Relaxed structures from a DFT study of an O vacancy near the interface of amorphous HfO2 on amorphous InGaZnO4

They can include metastable forms and reference structures, such as a clean host or a free molecule. Learned potentials proposed many of the starting structures, and made any amorphous part.

A periodic cell (Ga40Hf80In40O319Zn40, charge +2), relaxed in HSE06:
519
Lattice="11 11 0 -11 11 0 0 0 26.3517" pbc="T T T"
O 7.856 12.081 0.039
O 6.069 8.416 0.136
O -4.978 8.47 0.108
O -3.16 12.058 0.066
In 1.739 9.348 0.231
In -9.338 9.346 0.269
O 4.378 5.743 0.433
O -5.903 11.124 0.5
O 5.207 11.092 0.471
O 4.388 16.752 0.452
Ga 0.881 4.359 0.708
O -7.614 8.322 0.701
O 3.447 8.3 0.66
Ga 0.908 15.376 0.72
In -1.497 2.229 0.796
In -1.499 13.176 0.843
O -0.586 5.671 0.874
Zn 5.158 13.037 0.927
O -0.594 16.65 0.893
Zn -5.745 13.052 0.972
O 0.2 8.018 1.11
O 0.171 19.015 1.146
O -3.314 9.787 1.515
O 7.672 9.833 1.523
O -3.792 5.576 1.606
Zn 6.948 7.458 1.61
Zn -4.013 7.66 1.629
O -3.797 16.414 1.694
In 4.876 9.57 1.816
In -9.086 12.066 1.808
In -6.268 9.627 1.85
In -1.266 9.572 1.882
O 0.78 10.317 1.867
O -10.33 10.389 1.911
In 1.898 12.066 1.922
In -1.33 20.483 1.853
O 0.745 2.83 1.973
O 1.844 5.387 1.974
Zn 7.203 11.663 2.006
O 0.885 13.932 2.039
O 1.845 16.462 1.975
Zn -3.729 11.594 2.061
Ga -1.992 5.621 2.21
In 3.645 6.624 2.188
O -7.35 13.178 2.169
O 3.66 13.171 2.206
Ga -1.98 16.511 2.212
In 3.613 17.657 2.198
O 6.531 13.561 2.255
Ga 0.661 6.809 2.446
O -2.206 7.516 2.357
O -4.407 13.418 2.387
O -2.243 18.457 2.356
Zn 6.005 15.377 2.503
Ga 0.632 17.806 2.495
O -1.754 3.795 2.562
O -1.732 14.673 2.615
O -1.738 11.912 2.652
O 9.091 12.124 2.654
O -5.682 7.813 2.784
O 5.348 7.757 2.815
O 3.266 10.474 2.809
Zn 2.947 3.812 2.853
O -7.891 10.523 2.947
Zn 2.906 14.793 2.891
Zn -4.808 15.219 2.923
O 2.013 7.846 3.099
O 1.903 18.913 3.202
O -5.154 10.848 3.388
O 5.936 10.919 3.423
O 4.469 15.943 3.416
O 4.498 4.896 3.467
O -0.509 5.987 3.639
Ga 1.713 9.643 3.56
Zn 8 13.714 3.62
O -0.556 16.942 3.649
Ga -9.525 9.671 3.663
Zn -6.702 12.03 3.664
Zn 4.28 11.967 3.706
In 0.074 3.902 3.754
Zn -2.809 13.441 3.812
In 0.106 14.862 3.809
O -0.701 9.306 3.942
O -0.754 20.386 3.964
O 1.265 11.611 4.104
O -9.889 11.551 4.341
In 10.079 11.57 4.383
O 1.96 3.932 4.526
O -3.324 5.973 4.516
In -1.94 18.596 4.531
In -1.88 7.612 4.551
In -0.764 11.361 4.596
O 1.996 15.043 4.605
O -3.384 16.965 4.608
In -5.208 7.146 4.708
In 5.749 7.122 4.788
Ga -4.163 10.355 4.834
Ga 6.884 10.348 4.873
O 3.666 17.836 4.933
O 3.65 6.789 4.981
O -3.74 8.622 4.984
O 7.241 8.596 4.99
O -4.156 14.225 5.041
O 6.894 14.147 5.132
O -0.831 2.68 5.169
O -2.794 11.601 5.24
O -0.757 13.602 5.187
O 2.183 9.467 5.392
O 8.335 11.416 5.444
O 3.802 12.7 5.42
O -7.174 12.794 5.385
In 3.546 4.78 5.55
O -9.167 9.396 5.636
In 3.651 15.82 5.55
Ga -3.73 4.774 5.85
Ga -3.773 15.762 5.946
Ga 3.02 8.025 6.131
In 2.101 11.574 6.095
In -8.786 11.677 6.089
Zn 5.533 13.039 6.083
Zn -5.455 13.132 6.088
Ga 2.989 18.992 6.134
O -5.36 5.584 6.263
O -5.035 11.064 6.309
O 6.012 11.007 6.354
O -5.439 16.483 6.351
O -1.095 7.475 6.498
O 0.019 10.707 6.494
O -1.123 18.417 6.473
O -6.28 8.459 6.709
O 4.772 8.36 6.79
Zn 0.363 8.777 6.794
Zn 0.435 19.461 6.847
Ga -0.396 3.036 6.912
Ga -0.296 13.966 6.933
Ga -3.18 11.899 7.084
Ga 7.905 11.895 7.207
O -2.69 4.868 7.383
O 1.81 7.493 7.376
O 0.075 15.694 7.406
O 1.904 18.272 7.424
O 0.93 1.731 7.482
O 2.961 4.385 7.483
O 0.037 4.723 7.483
Ga 4.931 10.049 7.496
Ga -6.096 10.104 7.474
O -2.706 15.822 7.456
Ga -1.267 6.066 7.625
O 1.074 12.864 7.61
O 3.339 15.422 7.566
Ga -1.265 16.98 7.588
Zn -5.446 6.931 7.704
O 3.196 10.644 7.737
O -7.824 10.754 7.738
O 6.583 13.133 7.73
O -4.417 13.167 7.734
Zn 5.5 6.803 7.803
O -1.728 13.094 7.771
O -1.699 2.154 7.91
Zn 1.716 5.725 8.146
O -2.478 10.523 8.075
Zn 1.759 16.453 8.103
O 8.75 10.622 8.249
In -0.547 11.332 8.443
Zn 2.221 2.921 8.524
O 0.505 20.467 8.612
O -3.817 7.242 8.682
O 7.15 7.273 8.711
In -3.235 3.478 8.921
O 0.617 9.509 8.863
In -0.467 0.635 8.982
O -5.186 10.321 9.004
O 5.876 10.383 9.014
In -3.097 14.325 8.998
In 7.665 9.164 9.248
Ga -8.732 9.972 9.184
Zn 2.097 13.15 9.186
O 4.473 17.446 9.221
In -3.41 9.14 9.267
Ga 2.416 9.902 9.278
O -6.946 13.635 9.311
Ga 4.211 15.508 9.262
O -0.734 17.589 9.301
O 4.559 6.182 9.375
O -0.781 6.681 9.373
Zn -5.41 12.298 9.408
Zn 5.521 12.344 9.389
O 3.987 13.619 9.565
Ga -6.542 15.369 9.8
O 3.752 8.814 9.951
O -7.465 8.916 9.963
O 6.064 15.513 9.959
Ga -0.104 19.263 9.966
O 2.165 5.662 10.107
Ga -0.096 8.332 10.117
O 2.411 16.328 10.101
O -9.467 11.327 10.16
O -4.673 15.404 10.192
O 2.275 11.36 10.342
O 7.09 13.043 10.325
O 1.468 2.925 10.398
O -0.807 11.877 10.405
O -3.781 12.811 10.357
In -4.71 6.61 10.545
Ga 3.124 18.107 10.489
O -2.105 3.995 10.608
In 6.433 6.609 10.612
Ga 3.182 7.137 10.612
O -1.731 9.043 10.635
O -1.85 14.871 10.593
O -1.66 19.976 10.592
Ga -1.412 5.68 10.818
Ga -1.301 16.615 10.796
O 9.806 12.088 10.853
O -6.287 11.596 11.046
O 1.446 13.65 10.966
O 1.354 18.91 11.041
O 1.448 8.068 11.099
O -4.555 8.751 11.061
O 6.588 8.798 11.094
Ga -6.13 9.776 11.05
Ga 4.967 9.759 11.118
In -7.956 12.723 11.137
O 5.19 11.578 11.326
Ga 1.665 4.431 11.434
In -2.532 11.572 11.409
In 7.851 11.604 11.517
O 3.69 4.038 11.615
O -2.857 6.454 11.623
Zn 0.736 11.552 11.587
In 3.498 12.775 11.586
Ga 1.765 15.314 11.636
O -2.727 17.396 11.618
Zn 6.688 14.427 11.691
O -6.51 6.73 11.824
Zn -10.548 11.411 11.815
Zn -4.152 14.239 11.8
O -0.053 5.07 11.881
O 4.619 6.746 11.9
O 0.075 16.132 11.906
O 3.566 14.872 12.129
In -1.326 3.055 12.378
In -1.06 14.184 12.48
In -2.361 8.43 12.59
O 0.214 9.915 12.598
In -2.271 19.461 12.587
O 0.02 20.776 12.706
Ga 4.487 5.171 12.831
O -6.706 9.439 12.781
O 4.28 9.357 12.787
O -2.967 13.108 12.918
Ga 4.428 16.255 12.888
Ga 1.059 8.319 12.978
O -8.538 11.947 13.02
O 7.771 13.151 12.99
Ga 1.02 19.233 12.974
O -2.94 10.465 13.056
O 6.161 15.577 13.137
O 8.043 10.474 13.179
O -0.141 12.523 13.21
O -4.81 15.474 13.173
O -0.214 1.611 13.314
O -0.572 7.379 13.275
O 2.734 11.971 13.328
O 1.495 3.897 13.353
O 2.021 6.675 13.41
O 2.04 17.656 13.435
O -0.59 18.336 13.375
Zn 5.597 8.227 13.518
Zn -5.397 8.349 13.534
O 1.26 14.856 13.588
Zn -3.234 5.782 13.668
Zn -3.175 16.767 13.701
O 7.312 7.605 13.788
O -1.573 4.523 13.919
O -3.73 7.637 13.864
Hf 0.272 5.615 14.019
Zn -0.651 10.721 14.035
O -1.556 15.546 13.99
Zn -7.763 10.351 14.061
Zn 10.277 10.735 14.14
Hf 0.283 16.636 14.145
Zn 3.336 10.266 14.165
Hf 1.544 2.158 14.366
Hf 1.512 13.072 14.475
O 4.225 5.432 14.638
O 1.869 8.825 14.72
Hf -3.504 11.935 14.663
O 4.246 16.51 14.716
O 1.858 19.844 14.691
Hf 7.471 11.972 14.765
O -5.258 13.239 15.079
Hf 2.992 7.082 15.229
O 5.709 13.26 15.159
O 4.738 8.129 15.317
O -6.262 8.198 15.329
Hf 3.006 18.144 15.258
O -1.964 10.876 15.438
Hf -5.322 15.216 15.384
Hf 5.661 15.241 15.41
O -10.257 11.318 15.513
O 0.729 11.289 15.539
O -3.645 5.18 15.598
O 9.022 10.937 15.564
O -3.633 16.161 15.63
O -4.859 10.81 15.731
O -2.481 13.336 15.741
O -7.991 13.621 15.746
O 0.275 2.858 15.818
O 1.689 5.566 15.79
O -0.736 6.005 15.799
O 6.103 10.817 15.768
O 8.57 13.391 15.758
O 1.676 16.65 15.831
O 2.944 13.599 15.851
O 0.196 13.777 15.936
O -0.772 16.981 15.908
O -7.621 10.762 15.95
Hf -1.826 4.325 16.137
O 3.395 10.678 16.066
Hf -1.816 15.265 16.2
Hf -6.428 12.242 16.496
Hf -0.83 1.254 16.645
Hf -0.918 12.168 16.617
Hf 4.539 12.234 16.555
Hf -9.684 9.721 16.698
Hf 1.334 9.687 16.72
Hf -5.136 9.023 16.781
Hf 5.821 9.017 16.784
O -3.465 8.032 16.943
O 7.509 8.057 16.938
O 2.395 7.805 17.097
O -0.191 8.233 17.119
O 2.41 18.857 17.114
O -0.187 19.253 17.117
O -5.589 15.312 17.329
Hf 1.812 3.374 17.358
Hf 0.599 6.372 17.381
O 5.425 15.325 17.351
Hf 0.602 17.396 17.436
Hf 1.778 14.339 17.468
O -0.135 4.308 17.598
O -0.116 15.315 17.657
O -0.505 10.579 17.842
O 10.504 10.603 17.833
O -2.686 4.671 17.926
O -5.901 7.413 17.921
O 5.09 7.404 17.933
O -5.133 12.476 18.031
O -2.692 15.627 17.964
Hf -1.939 8.754 18.139
O 5.86 12.475 18.055
Hf -1.949 19.773 18.124
Hf -4.256 6.117 18.192
O -7.518 13.308 18.216
Hf -4.247 17.109 18.178
O -1.659 1.98 18.331
O -8.689 10.255 18.295
O -1.646 12.974 18.32
O 3.481 13.279 18.266
O 1.043 1.896 18.398
O 2.27 10.227 18.35
O 2.095 5.143 18.502
O -5.89 9.93 18.496
O 5.103 9.922 18.524
O 2.102 16.144 18.546
O -3.027 10.393 18.574
O 7.963 10.399 18.596
O 1.046 12.929 18.602
Hf -7.451 8.504 18.998
Hf 3.557 8.486 19.022
Hf -5.781 14.214 19.131
O -2.875 7.202 19.214
Hf 5.214 14.22 19.154
O -2.862 18.195 19.198
Hf -1.187 3.804 19.278
O -0.401 6.117 19.283
Hf -1.171 14.785 19.316
O -0.406 17.119 19.319
Hf 9.642 11.411 19.649
Hf -8.447 11.848 19.613
O -5.163 5.297 19.728
O 1.689 7.763 19.681
Hf -4.686 11.256 19.735
Hf -1.327 11.412 19.654
Hf 2.559 11.826 19.675
O -5.149 16.289 19.715
O 1.669 18.776 19.67
Hf 6.306 11.25 19.756
O -1.003 8.915 19.983
O -1.011 19.956 19.966
O -4.167 13.498 20.161
O 6.836 13.517 20.159
Hf 1.385 5.755 20.326
O -6.457 12.27 20.331
O 4.554 12.273 20.372
Hf 1.382 16.769 20.364
O -2.361 4.798 20.531
O 0.444 4.001 20.646
O -8.021 9.936 20.584
O 2.996 9.913 20.615
O -10.479 11.2 20.567
O 0.524 11.161 20.61
O -2.359 15.782 20.558
O -6.745 7.608 20.656
O 4.271 7.592 20.67
O 0.436 15.025 20.713
O -1.314 2.214 20.762
O -1.292 13.198 20.768
O -6.816 14.824 20.782
O 4.159 14.834 20.788
Hf -1.726 6.718 20.895
O -2.894 11.179 20.923
O 8.09 11.185 20.945
Hf -1.735 17.702 20.91
Hf 0.821 9.11 21.021
Hf 0.807 20.134 21.013
O -8.73 13.004 21.315
O -5.017 9.933 21.43
O 5.985 9.915 21.445
O 2.268 12.992 21.36
Hf 4.674 5.711 21.593
Hf 4.665 16.723 21.592
Hf -3.479 3.561 21.72
O 0.184 7.019 21.721
Hf -3.493 14.547 21.727
O 0.172 18.04 21.736
Hf 0.384 2.227 21.83
O -3.09 7.846 21.85
Hf 0.388 13.234 21.872
O -3.085 18.833 21.868
O 2.546 5.904 21.954
O 2.544 16.938 21.982
Hf -6.82 9.23 22.226
Hf 4.192 9.216 22.249
O -4.492 5.22 22.288
Hf -6.888 13.32 22.292
Hf 4.113 13.335 22.308
O -4.488 16.209 22.297
Hf -3.104 9.794 22.388
Hf 7.891 9.784 22.399
O 2.087 8.674 22.596
O -0.946 9.566 22.579
O 2.076 19.701 22.586
O -0.929 20.574 22.563
O -2.039 5.676 22.842
O -6.97 11.226 22.826
O 4.027 11.22 22.831
O 6.142 13.43 22.85
O -4.856 13.409 22.868
O -2.033 16.665 22.875
O -5.91 7.406 23.078
O 5.092 7.384 23.094
O 4.144 4.274 23.205
O 4.144 15.297 23.208
O -2.339 2.937 23.267
O -2.328 13.929 23.26
O 0.6 0.831 23.429
Hf 1.556 6.942 23.413
Hf 1.543 17.977 23.436
O 0.384 3.405 23.478
Hf -3.758 6.754 23.518
O 0.604 11.829 23.461
O 0.38 14.394 23.526
Hf -3.747 17.73 23.556
O -2.509 11.134 24.018
O 8.501 11.103 24.022
O -3.757 8.776 24.106
O 7.242 8.761 24.123
Hf -1.305 4.444 24.304
O -7.773 13.099 24.276
O 3.226 13.105 24.266
Hf -1.305 15.424 24.337
Hf -0.608 10.433 24.366
Hf 10.391 10.435 24.355
O -7.055 9.272 24.492
O 3.969 9.271 24.502
O 0.103 6.046 24.564
O -4.907 11.316 24.602
O 6.11 11.317 24.558
Hf -3.716 12.999 24.569
Hf 7.245 13.034 24.576
O 0.107 17.033 24.587
O 2.975 6.341 24.685
O 2.965 17.372 24.703
Hf 4.114 11.245 24.844
O -5.12 5.876 24.87
O 0.625 8.665 24.891
Hf -6.901 11.237 24.855
O -5.099 16.852 24.896
O 0.614 19.649 24.9
Hf 1.183 2.104 24.956
Hf 1.205 13.083 25.006
Hf 4.003 4.381 25.165
O -2.498 6.357 25.237
Hf 4.025 15.397 25.169
Hf 4.592 7.438 25.317
Hf -6.419 7.461 25.315
O -2.499 17.342 25.271
O -2.737 3.61 25.626
O -2.735 14.577 25.633
O -5.427 14.096 25.715
O 5.547 14.052 25.66
Hf -0.819 7.308 25.834
Hf -3.717 10.028 25.775
Hf 7.28 10.043 25.775
Hf -0.839 18.277 25.844
O -0.229 0.867 25.889
O -0.241 3.408 25.895
O -1.702 9.253 25.869
O -0.224 11.837 25.924
O -1.695 20.249 25.89
O 2.271 3.692 26.006
O -0.233 14.374 25.959
O 2.284 14.719 26
Zn -3.975 5.004 26.142
O -8.659 11.363 26.114
O 2.381 11.405 26.12
Zn -4.123 15.826 26.229
